Relaxed structures: Fm-3m Pt(110) on Fd-3m ZnAl2O4(110)

4 cells of Pt(110) on 1 of ZnAl2O4(110), with [1-10] along [1-10]; the film is strained by +2.4% and +2.4% in the plane and −2.3% along its normal. The learned potential PET-MAD placed the film on the substrate, for up to three pairs of terminations. DFT then relaxed up to 6 Å on each side of the interface, with the rest of the substrate held and the rest of the film rigid, and the same atoms of each slab alone.

The strained slab of Fm-3m Pt(110) alone (Pt36), relaxed in r2SCAN+rVV10:
36
Lattice="5.7 0 0 0 8.0611 0 0 0 24" pbc="T T F"
Pt 1.935 0.637 6.745
Pt 4.787 0.637 6.745
Pt 1.937 4.667 6.746
Pt 4.785 4.668 6.746
Pt 0.452 2.652 7.825
Pt 3.302 2.651 7.825
Pt 0.452 6.682 7.825
Pt 3.302 6.683 7.825
Pt 1.686 0.635 9.349
Pt 4.536 0.635 9.349
Pt 1.686 4.665 9.349
Pt 4.536 4.665 9.349
Pt 0.229 2.649 10.627
Pt 3.079 2.65 10.628
Pt 0.229 6.68 10.628
Pt 3.079 6.68 10.627
Pt 1.664 0.634 12.01
Pt 4.514 0.634 12.01
Pt 1.664 4.664 12.01
Pt 4.514 4.664 12.01
Pt 0.242 2.651 13.339
Pt 3.092 2.651 13.339
Pt 0.242 6.681 13.339
Pt 3.092 6.681 13.339
Pt 1.669 0.637 14.668
Pt 4.519 0.637 14.668
Pt 1.669 4.668 14.668
Pt 4.519 4.668 14.668
Pt 0.25 2.652 16.182
Pt 3.1 2.652 16.182
Pt 0.25 6.683 16.182
Pt 3.1 6.683 16.182
Pt 1.679 0.636 17.273
Pt 4.529 0.636 17.273
Pt 1.679 4.667 17.273
Pt 4.529 4.667 17.273
